Relaxed structures from a DFT study of an N dangling bond (backed by two Si) near the interface of Si3N4 on Si(001)

They can include metastable forms and reference structures, such as a clean host or a free molecule. Learned potentials proposed many of the starting structures, and made any amorphous part.

A reaction's end (H19N72Si163, charge +1), relaxed in r2SCAN:
254
Lattice="11.5491 0 0 0 11.5491 0 0.5542 0.4135 28.1478" pbc="T T T"
N 6.861 3.526 0.025
N 11.401 5.027 0.091
Si 6.568 8.949 0.057
N 6.56 10.637 0.124
H 0.116 5.985 0.285
N 4.041 3.931 0.47
N 4.163 0.219 0.575
Si 9.72 0.451 0.807
Si 9.927 4.552 0.985
Si 9.721 8.461 0.977
Si 2.483 3.459 1.154
Si 5.646 3.795 1.219
Si 2.555 11.517 1.245
Si 2.815 7.724 1.326
Si 5.651 11.414 1.419
Si 5.211 7.829 1.549
Si 9.972 2.364 2.222
Si 2.127 5.664 2.345
Si 9.769 6.385 2.378
Si 5.888 5.805 2.511
Si 9.632 10.2 2.486
Si 5.997 1.916 2.582
Si 2.166 9.634 2.578
Si 2.27 1.803 2.71
Si 5.719 9.674 2.932
Si 8.04 2.159 3.728
Si 0.186 6.053 3.702
Si 0.204 2.145 3.792
Si 7.874 6.048 3.775
Si 0.101 9.882 3.769
Si 3.968 5.769 3.888
Si 7.826 9.846 3.956
Si 4.149 1.928 4.059
Si 3.842 9.731 4.222
Si 0.183 4.107 5.111
Si 7.931 4.076 5.117
Si 0.168 7.924 5.141
Si 0.166 0.221 5.196
Si 7.895 0.268 5.227
Si 7.854 7.884 5.243
Si 4.048 3.925 5.302
Si 3.951 7.697 5.319
Si 4.007 0.119 5.495
Si 9.829 4.057 6.516
Si 9.81 0.177 6.601
Si 2.064 4.029 6.562
Si 6.021 4.029 6.559
Si 2.022 7.844 6.612
Si 5.931 7.836 6.598
Si 9.81 7.857 6.553
Si 2.014 0.2 6.688
Si 6.014 0.184 6.685
Si 9.812 2.15 7.915
Si 9.813 5.947 7.934
Si 5.978 2.146 7.978
Si 2.039 2.152 7.984
Si 2.055 5.93 7.957
Si 5.969 5.929 7.956
Si 2.067 9.765 7.973
Si 5.973 9.754 7.972
Si 9.806 9.766 7.95
Si 7.91 2.149 9.314
Si 11.686 2.15 9.346
Si 4.008 2.154 9.291
Si 7.887 5.946 9.308
Si 11.711 5.93 9.333
Si 4.011 5.955 9.28
Si 7.884 9.737 9.337
Si 11.716 9.744 9.35
Si 4.021 9.773 9.302
Si 4.018 0.184 10.589
Si 7.892 0.182 10.598
Si 11.716 0.175 10.622
Si 4 4.07 10.674
Si 7.881 4.066 10.711
Si 11.715 4.06 10.737
Si 4.017 7.844 10.691
Si 7.872 7.816 10.734
Si 11.725 7.814 10.741
Si 2.105 0.203 11.949
Si 5.95 0.221 11.916
Si 5.915 4.084 12.037
Si 9.799 11.671 11.962
Si 2.113 4.082 12.087
Si 9.797 4.072 12.086
Si 2.12 7.828 12.109
Si 5.918 7.827 12.094
Si 9.794 7.781 12.101
Si 2.152 2.105 13.339
Si 5.887 2.125 13.307
Si 9.809 2.059 13.26
Si 9.795 9.755 13.345
Si 2.075 9.85 13.316
Si 5.977 9.869 13.271
Si 2.14 5.932 13.592
Si 5.881 5.911 13.553
Si 9.801 5.918 13.588
Si 7.858 2.018 14.524
Si 11.736 2.027 14.577
Si 4.043 10.013 14.56
Si 7.863 9.736 14.669
Si 11.71 9.768 14.698
Si 4.029 2.192 14.781
Si 7.809 5.847 14.913
Si 11.763 5.933 14.977
Si 4.024 5.93 15.105
Si 7.86 11.716 15.919
Si 4.114 8.219 15.971
Si 11.659 11.719 15.989
Si 4.008 0.275 16.108
Si 7.875 3.742 16.073
Si 11.727 3.799 16.078
Si 7.766 7.865 16.139
Si 11.838 7.98 16.245
Si 3.998 3.81 16.558
H 9.605 9.79 17.146
Si 9.713 0.672 17.26
Si 9.814 3.146 17.259
Si 9.734 8.297 17.3
Si 2.355 8.681 17.398
Si 6.021 11.685 17.357
Si 1.991 11.778 17.386
Si 5.904 8.529 17.456
Si 6.171 3.221 17.631
Si 1.812 3.317 17.715
N 6.069 10.133 18.174
N 2.109 10.251 18.268
N 6.246 1.539 18.442
N 1.609 1.638 18.464
N 2.776 7.439 18.556
H 6.409 6.707 18.839
N 5.664 7.392 18.752
N 9.835 4.006 18.858
N 1.358 4.522 18.943
H 11.588 7.168 18.906
H 6.816 10.099 18.878
N 6.684 4.307 18.971
N 4.045 5.108 19.439
Si 4.187 6.848 19.411
N 11.133 9.868 19.441
Si 9.942 11.146 19.374
Si 1.358 7.335 19.544
Si 8.279 4.119 19.621
Si 9.819 8.706 19.603
Si 11.358 4.247 19.759
Si 1.241 10.15 19.796
Si 0.783 1.38 20.015
N 8.756 10.091 20.123
N 10.621 0.925 20.163
Si 6.35 1.637 20.174
Si 5.4 4.342 20.202
Si 2.494 4.899 20.263
H 8.726 1.925 20.524
N 7.904 2.538 20.568
N 1.632 8.735 20.559
N 5.197 2.749 20.75
N 0.522 2.923 20.664
N 1.754 6.33 20.821
N 1.564 11.548 20.818
H 4.003 10.252 20.861
N 9.288 7.756 20.977
H 6.143 8.681 21.004
H 10.39 1.137 21.134
N 8.403 5.034 21.07
N 4.162 7.181 21.188
N 10.952 5.063 21.271
N 5.991 0.552 21.489
Si 2.583 7.728 21.535
H 6.494 5.892 21.606
Si 8.354 9.219 21.596
N 5.812 5.148 21.677
Si 9.612 6.165 21.688
N 6.627 9.216 21.725
N 3.118 4.376 21.809
N 3.988 10.397 21.873
Si 11.265 3.49 22.044
Si 8.329 3.631 22.023
Si 4.911 1.801 22.179
Si 4.293 5.719 22.224
Si 2.657 11.48 22.227
N 3.194 1.583 22.343
N 9.786 2.743 22.349
Si 5.697 10.556 22.292
H 11.601 8.72 22.454
Si 2.521 3.112 22.831
H 11.104 11.311 22.83
N 11.309 7.946 23.039
N 2.414 8.077 23.119
N 0.832 3.041 23.214
N 8.978 9.537 23.221
N 9.284 6.413 23.414
N 8.018 3.807 23.706
N 8.231 0.932 23.844
N 5.462 2.031 23.824
Si 9.826 8.082 23.834
N 2.104 10.841 23.801
N 10.905 11.497 23.81
Si 9.119 2.392 23.901
N 4.223 5.947 23.924
Si 1.111 7.423 23.937
N 6.059 10.816 23.995
N 1.365 5.78 24.092
H 4.439 7.916 24.244
Si 9.236 11.065 24.183
Si 2.674 9.246 24.32
N 3.093 3.524 24.372
Si 6.598 0.868 24.454
H 0.605 5.272 24.54
Si 8.397 5.334 24.496
N 4.309 8.822 24.685
Si 12.006 2.744 24.842
Si 2.832 5.199 24.754
Si 0.815 11.536 24.789
N 7.046 6.299 24.89
Si 5.498 5.642 25.029
N 10.295 2.507 25.054
Si 4.475 2.793 25.079
N 1.406 8.433 25.324
Si 5.567 9.761 25.291
N 1.307 1.483 25.533
N 10.103 8.396 25.551
N 5.246 4.138 25.794
N 11.954 4.08 25.903
N 8.812 10.83 25.852
N 9.121 4.873 26.01
N 6.588 1.002 26.189
N 11.905 10.712 26.159
N 3.934 1.726 26.315
Si 10.314 3.711 26.25
N 6.988 8.836 26.277
Si 11.672 9.034 26.273
Si 8.822 9.218 26.359
N 2.819 5.333 26.49
Si 6.773 7.075 26.454
N 4.753 10.577 26.516
N 5.197 6.518 26.575
Si 2.316 1.713 26.95
Si 5.045 0.627 27.007
H 4.052 10.031 27
Si 8.011 11.932 27.039
Si 4.447 5.06 27.081
Si 1.421 4.572 27.167
H 10.261 3.234 27.627
Si 8.591 5.075 27.688
N 7.806 6.578 27.685
Si 12.009 11.071 27.841
N 9.053 1.32 27.893
N 2.063 3.177 27.94
H 2.992 8.323 28.041
N 11.609 9.239 28.035
N 2.048 11.879 27.998
H 7.755 2.972 28.122
H 8.39 7.306 28.084
N 8.848 8.998 28.065

A reaction's end (H19N72Si163, charge +1), relaxed in r2SCAN:
254
Lattice="11.5491 0 0 0 11.5491 0 0.5542 0.4135 28.1478" pbc="T T T"
N 6.854 3.532 0.025
N 11.395 5.026 0.09
Si 6.563 8.954 0.059
N 6.554 10.642 0.123
H 0.105 5.988 0.275
N 4.034 3.929 0.471
N 4.155 0.221 0.575
Si 9.714 0.455 0.802
Si 9.923 4.555 0.991
Si 9.717 8.465 0.976
Si 2.475 3.458 1.155
Si 5.639 3.797 1.22
Si 2.546 11.517 1.242
Si 2.812 7.725 1.326
Si 5.644 11.418 1.418
Si 5.207 7.833 1.551
Si 9.967 2.365 2.222
Si 2.123 5.664 2.345
Si 9.766 6.39 2.38
Si 5.883 5.807 2.511
Si 9.629 10.204 2.485
Si 5.992 1.918 2.582
Si 2.162 9.635 2.578
Si 2.264 1.801 2.71
Si 5.715 9.679 2.932
Si 8.035 2.16 3.728
Si 0.183 6.056 3.702
Si 0.199 2.146 3.792
Si 7.871 6.049 3.774
Si 0.097 9.883 3.768
Si 3.963 5.771 3.889
Si 7.823 9.848 3.955
Si 4.144 1.929 4.058
Si 3.838 9.733 4.222
Si 0.18 4.108 5.109
Si 7.928 4.077 5.117
Si 0.165 7.926 5.141
Si 0.163 0.222 5.196
Si 7.893 0.269 5.228
Si 7.851 7.886 5.242
Si 4.045 3.926 5.301
Si 3.948 7.699 5.319
Si 4.004 0.12 5.495
Si 9.827 4.057 6.516
Si 9.808 0.177 6.602
Si 2.06 4.029 6.561
Si 6.019 4.03 6.559
Si 2.019 7.846 6.611
Si 5.929 7.837 6.598
Si 9.808 7.858 6.552
Si 2.011 0.2 6.688
Si 6.012 0.184 6.685
Si 9.812 2.15 7.915
Si 9.813 5.947 7.933
Si 5.977 2.146 7.978
Si 2.037 2.152 7.983
Si 2.052 5.93 7.954
Si 5.968 5.93 7.956
Si 2.066 9.765 7.974
Si 5.972 9.753 7.973
Si 9.806 9.767 7.95
Si 7.91 2.148 9.314
Si 11.686 2.149 9.347
Si 4.007 2.153 9.29
Si 7.888 5.946 9.307
Si 11.711 5.93 9.332
Si 4.007 5.955 9.277
Si 7.885 9.737 9.337
Si 4.019 9.772 9.301
Si 11.716 9.743 9.351
Si 4.018 0.183 10.589
Si 7.894 0.182 10.599
Si 11.717 0.174 10.623
Si 3.998 4.07 10.671
Si 7.883 4.066 10.71
Si 11.716 4.06 10.737
Si 4.014 7.841 10.689
Si 7.876 7.816 10.734
Si 11.726 7.813 10.741
Si 5.952 0.22 11.914
Si 2.107 0.201 11.952
Si 5.914 4.086 12.031
Si 9.801 11.67 11.964
Si 2.113 4.079 12.088
Si 9.8 4.071 12.086
Si 2.12 7.826 12.111
Si 5.919 7.823 12.086
Si 9.799 7.781 12.105
Si 2.153 2.103 13.343
Si 5.884 2.128 13.298
Si 9.813 2.059 13.261
Si 2.076 9.848 13.32
Si 5.978 9.862 13.261
Si 9.802 9.756 13.351
Si 5.885 5.91 13.549
Si 2.143 5.928 13.593
Si 9.807 5.915 13.591
Si 7.854 2.023 14.512
Si 11.738 2.022 14.584
Si 4.051 10.006 14.556
Si 7.861 9.726 14.66
Si 11.717 9.772 14.71
Si 4.034 2.191 14.781
Si 7.813 5.845 14.912
Si 11.77 5.925 14.983
Si 4.033 5.928 15.102
Si 7.837 11.713 15.89
Si 4.124 8.214 15.971
Si 11.663 11.723 16.01
Si 4.013 0.267 16.099
Si 7.877 3.74 16.071
Si 11.743 3.789 16.09
Si 7.773 7.861 16.14
Si 11.849 7.975 16.247
Si 4.014 3.815 16.554
H 9.611 9.778 17.139
Si 9.677 0.653 17.23
Si 9.816 3.134 17.248
Si 9.744 8.287 17.301
Si 2.368 8.679 17.4
Si 6.02 11.679 17.353
Si 2.013 11.786 17.395
Si 5.914 8.524 17.457
Si 6.181 3.209 17.634
Si 1.848 3.316 17.719
N 6.08 10.129 18.169
N 2.123 10.25 18.269
N 6.251 1.528 18.443
N 1.696 1.652 18.479
N 2.79 7.435 18.557
N 5.673 7.393 18.759
N 9.842 3.949 18.879
N 1.374 4.525 18.939
H 6.439 6.741 18.891
H 11.6 7.169 18.907
H 6.831 10.099 18.87
N 6.697 4.273 18.989
Si 9.949 11.129 19.331
N 4.053 5.105 19.441
Si 4.198 6.843 19.417
N 11.141 9.87 19.446
Si 1.372 7.33 19.544
Si 8.288 4.088 19.648
Si 9.827 8.7 19.607
H 10.215 1.766 19.796
Si 11.379 4.252 19.759
Si 1.252 10.143 19.794
Si 0.842 1.371 20.026
N 10.703 0.916 20.055
N 8.765 10.085 20.114
Si 6.323 1.628 20.177
Si 5.397 4.324 20.203
Si 2.502 4.897 20.266
N 7.866 2.526 20.629
N 1.644 8.729 20.556
N 5.158 2.733 20.739
N 0.522 2.919 20.654
H 8.634 1.867 20.77
N 1.762 6.327 20.822
N 1.575 11.532 20.822
H 3.998 10.248 20.869
N 9.295 7.756 20.98
H 6.154 8.697 20.986
N 8.399 5.044 21.071
N 4.171 7.167 21.196
N 10.955 5.061 21.261
N 5.971 0.545 21.491
Si 2.591 7.724 21.54
H 6.489 5.873 21.605
Si 8.361 9.224 21.593
N 5.814 5.121 21.683
Si 9.62 6.164 21.689
N 6.632 9.219 21.72
N 3.114 4.366 21.813
N 3.983 10.384 21.882
Si 11.246 3.47 22.034
Si 8.284 3.672 22.061
Si 4.891 1.794 22.18
Si 4.294 5.703 22.229
Si 2.653 11.467 22.24
N 3.177 1.574 22.35
Si 5.693 10.549 22.297
N 9.75 2.796 22.362
H 11.598 8.743 22.48
Si 2.505 3.105 22.836
H 11.046 11.521 22.804
N 11.305 7.949 23.04
N 2.412 8.074 23.122
N 0.815 3.031 23.21
N 8.974 9.54 23.222
N 9.283 6.413 23.416
N 7.981 3.82 23.742
N 8.219 0.939 23.841
N 5.449 2.029 23.821
Si 9.821 8.086 23.834
N 2.099 10.835 23.81
N 10.894 11.524 23.811
Si 9.1 2.406 23.907
N 4.222 5.941 23.927
Si 1.105 7.42 23.937
N 6.054 10.813 23.998
N 1.361 5.777 24.087
H 4.438 7.915 24.246
Si 9.232 11.076 24.179
Si 2.669 9.241 24.328
N 3.082 3.521 24.374
Si 6.589 0.868 24.452
H 0.602 5.267 24.532
Si 8.393 5.347 24.511
N 4.305 8.818 24.691
Si 11.988 2.742 24.841
Si 2.826 5.196 24.754
Si 0.802 11.537 24.783
N 7.041 6.311 24.898
Si 5.496 5.642 25.035
N 10.277 2.521 25.06
Si 4.466 2.793 25.079
N 1.4 8.427 25.327
Si 5.561 9.761 25.295
N 1.294 1.484 25.533
N 10.095 8.397 25.552
N 5.239 4.136 25.796
N 8.805 10.835 25.848
N 11.949 4.082 25.901
N 9.123 4.895 26.023
N 6.579 1.004 26.187
N 11.889 10.71 26.151
N 3.925 1.725 26.314
Si 10.309 3.725 26.255
N 6.981 8.841 26.283
Si 11.664 9.032 26.271
Si 8.815 9.224 26.358
N 2.813 5.333 26.49
Si 6.765 7.081 26.464
N 4.744 10.578 26.517
N 5.191 6.516 26.581
Si 2.306 1.713 26.947
Si 5.037 0.629 27.006
H 4.044 10.033 27.003
Si 8.005 11.937 27.036
Si 4.439 5.058 27.083
Si 1.415 4.571 27.166
H 10.258 3.245 27.631
Si 8.585 5.084 27.698
N 7.795 6.585 27.698
Si 11.999 11.072 27.833
N 9.045 1.326 27.891
N 2.056 3.177 27.94
H 2.988 8.324 28.042
N 11.604 9.241 28.032
N 2.039 11.878 27.995
H 7.749 2.978 28.119
H 8.384 7.315 28.089
N 8.844 9.006 28.065

A reaction's end (H19N72Si163, charge +1), relaxed in r2SCAN:
254
Lattice="11.5491 0 0 0 11.5491 0 0.5542 0.4135 28.1478" pbc="T T T"
N 6.816 3.492 0.035
N 11.368 4.989 0.063
Si 6.536 8.917 0.063
N 6.533 10.606 0.132
H 0.073 5.955 0.233
N 4.002 3.91 0.464
N 4.135 0.203 0.577
Si 9.69 0.433 0.796
Si 9.908 4.516 0.979
Si 9.698 8.432 0.991
Si 2.442 3.438 1.14
Si 5.603 3.776 1.222
Si 2.527 11.502 1.245
Si 2.793 7.714 1.336
Si 5.624 11.396 1.419
Si 5.185 7.813 1.562
Si 9.957 2.345 2.221
Si 2.107 5.653 2.346
Si 9.76 6.358 2.375
Si 5.869 5.789 2.512
Si 9.618 10.188 2.486
Si 5.973 1.902 2.584
Si 2.151 9.628 2.588
Si 2.25 1.793 2.709
Si 5.705 9.665 2.938
Si 8.024 2.161 3.723
Si 0.176 6.054 3.707
Si 0.192 2.147 3.796
Si 7.863 6.045 3.77
Si 0.09 9.887 3.775
Si 3.952 5.77 3.891
Si 7.815 9.851 3.957
Si 4.131 1.931 4.059
Si 3.831 9.736 4.229
Si 0.188 4.113 5.117
Si 7.931 4.08 5.116
Si 0.169 7.93 5.147
Si 0.166 0.23 5.202
Si 7.894 0.278 5.225
Si 7.856 7.889 5.237
Si 4.047 3.931 5.307
Si 3.95 7.703 5.323
Si 4.004 0.128 5.499
Si 9.832 4.074 6.516
Si 9.811 0.198 6.601
Si 2.072 4.048 6.575
Si 6.026 4.047 6.559
Si 2.028 7.86 6.623
Si 5.938 7.858 6.596
Si 9.812 7.875 6.554
Si 2.017 0.221 6.697
Si 6.017 0.208 6.682
Si 9.825 2.171 7.916
Si 9.828 5.967 7.933
Si 9.818 9.79 7.948
Si 2.058 2.174 7.997
Si 5.992 2.168 7.981
Si 2.08 5.951 7.977
Si 5.99 5.954 7.951
Si 2.083 9.789 7.98
Si 5.99 9.781 7.968
Si 4.034 2.188 9.305
Si 7.927 2.182 9.316
Si 4.052 5.993 9.296
Si 7.907 5.979 9.307
Si 11.726 5.962 9.337
Si 4.045 9.815 9.301
Si 7.903 9.776 9.337
Si 11.729 9.779 9.349
Si 11.701 2.184 9.35
Si 4.054 0.22 10.606
Si 7.921 0.221 10.605
Si 11.739 0.212 10.624
Si 4.057 4.108 10.691
Si 7.908 4.102 10.711
Si 11.739 4.096 10.744
Si 4.067 7.9 10.697
Si 7.903 7.856 10.727
Si 11.748 7.855 10.738
Si 5.993 0.26 11.938
Si 9.829 0.177 11.972
Si 2.13 0.255 11.95
Si 2.155 4.149 12.07
Si 5.975 4.109 12.076
Si 9.816 4.12 12.091
Si 9.82 7.836 12.101
Si 2.156 7.885 12.086
Si 5.976 7.891 12.109
Si 9.84 2.116 13.275
Si 2.211 2.179 13.313
Si 2.116 9.895 13.306
Si 6.069 9.927 13.316
Si 5.964 2.14 13.36
Si 9.827 9.812 13.351
Si 2.18 6.007 13.568
Si 5.923 5.975 13.552
Si 9.825 5.977 13.584
Si 11.798 2.173 14.542
Si 4.098 10.036 14.535
Si 7.941 2.034 14.62
Si 11.746 9.839 14.686
Si 4.067 2.238 14.782
Si 7.961 9.854 14.763
Si 7.841 5.938 14.923
Si 11.801 6.032 14.943
Si 4.057 5.98 15.082
Si 11.822 0.289 15.891
Si 4.146 8.254 15.959
Si 8.083 0.24 16.145
Si 4.122 0.285 16.06
Si 7.85 3.835 16.067
Si 11.786 3.943 16.071
Si 7.807 7.952 16.184
Si 11.842 8.053 16.242
Si 4.02 3.888 16.534
Si 9.827 3.409 17.209
Si 2.118 0.254 17.316
Si 10.109 1.031 17.306
Si 9.762 8.365 17.381
Si 2.361 8.674 17.364
H 9.659 9.882 17.429
Si 6.082 11.739 17.384
Si 5.908 8.569 17.478
Si 6.142 3.285 17.636
Si 1.873 3.387 17.703
N 6.021 10.177 18.205
N 2.03 10.264 18.208
N 6.158 1.619 18.426
N 1.772 1.689 18.354
N 2.799 7.406 18.5
N 5.666 7.397 18.74
N 9.755 4.116 18.844
H 6.426 6.731 18.85
H 11.644 7.216 18.905
H 8.163 0.349 19.006
N 10.722 0.674 19.014
N 6.624 4.365 18.964
N 1.323 4.462 19.02
H 6.628 10.114 19.028
N 4.007 5.099 19.449
Si 4.201 6.825 19.398
H 8.386 0.875 19.498
Si 1.42 7.353 19.538
Si 0.743 1.309 19.722
Si 8.194 4.066 19.684
Si 9.802 8.515 19.736
Si 11.274 4.188 19.754
N 11.151 9.656 19.762
Si 1.279 10.121 19.781
Si 10.044 10.901 19.755
Si 6.338 1.685 20.187
Si 5.349 4.287 20.204
Si 2.461 4.913 20.282
N 8.755 9.957 20.267
N 11.766 2.689 20.498
N 1.834 8.76 20.502
N 7.763 2.593 20.577
N 5.05 2.694 20.705
N 1.429 11.564 20.741
N 1.745 6.357 20.833
H 3.952 10.226 20.836
N 8.39 4.952 21.15
N 9.197 7.609 21.071
N 4.193 7.14 21.195
H 5.986 8.487 21.231
N 10.955 4.925 21.306
N 5.951 0.53 21.472
Si 2.633 7.722 21.544
N 5.768 5.043 21.7
H 6.523 5.716 21.664
Si 8.262 9.06 21.708
N 3.054 4.352 21.813
Si 9.6 6.014 21.764
N 6.54 9.164 21.756
N 3.917 10.392 21.843
Si 11.17 3.272 21.977
Si 8.273 3.463 21.998
Si 4.852 1.762 22.15
Si 4.276 5.662 22.228
Si 2.575 11.471 22.196
N 3.135 1.546 22.327
Si 5.635 10.549 22.282
N 9.719 2.57 22.367
H 11.538 8.77 22.568
Si 2.473 3.069 22.817
H 10.999 11.421 22.828
N 11.272 7.915 23.045
N 0.785 2.926 23.142
N 2.39 8.056 23.116
N 8.908 9.422 23.294
N 9.319 6.304 23.487
N 7.991 3.714 23.712
N 5.402 1.989 23.807
N 2.036 10.808 23.766
N 10.84 11.421 23.831
N 8.178 0.854 23.88
Si 9.077 2.312 23.923
N 4.193 5.909 23.923
Si 1.087 7.387 23.922
Si 9.807 7.985 23.888
N 5.988 10.788 23.995
N 1.339 5.745 24.059
Si 9.176 10.994 24.214
H 4.382 7.872 24.279
Si 2.634 9.226 24.315
N 3.034 3.482 24.362
Si 6.542 0.833 24.453
H 0.564 5.226 24.461
Si 8.372 5.222 24.513
Si 2.795 5.162 24.74
N 4.264 8.792 24.694
Si 11.973 2.696 24.799
Si 0.761 11.494 24.782
N 7.032 6.226 24.887
Si 5.473 5.589 25.022
N 10.272 2.439 25.062
Si 4.423 2.749 25.063
N 1.375 8.398 25.316
Si 5.526 9.728 25.294
N 1.27 1.44 25.518
N 10.085 8.337 25.593
N 5.197 4.089 25.784
N 11.932 4.041 25.855
N 8.787 10.777 25.887
N 9.084 4.777 26.037
N 6.547 0.964 26.191
N 11.88 10.668 26.16
N 3.892 1.683 26.305
Si 10.305 3.642 26.255
N 6.961 8.788 26.285
Si 11.649 8.991 26.284
Si 6.755 7.023 26.444
Si 8.797 9.164 26.385
N 2.784 5.305 26.474
N 4.725 10.537 26.533
N 5.175 6.473 26.563
Si 2.275 1.677 26.937
Si 5.007 0.595 27.007
H 4.021 9.991 27.013
Si 7.976 11.899 27.042
Si 1.385 4.534 27.134
Si 4.409 5.024 27.068
H 10.335 3.201 27.647
Si 8.56 5.022 27.697
N 7.787 6.533 27.678
Si 11.978 11.042 27.839
N 9.013 1.304 27.891
N 2.028 3.148 27.923
N 11.585 9.212 28.046
N 2.015 11.853 28.002
H 7.701 2.935 28.13
H 8.357 7.263 28.095
H 2.973 8.32 28.052
N 8.815 8.956 28.092
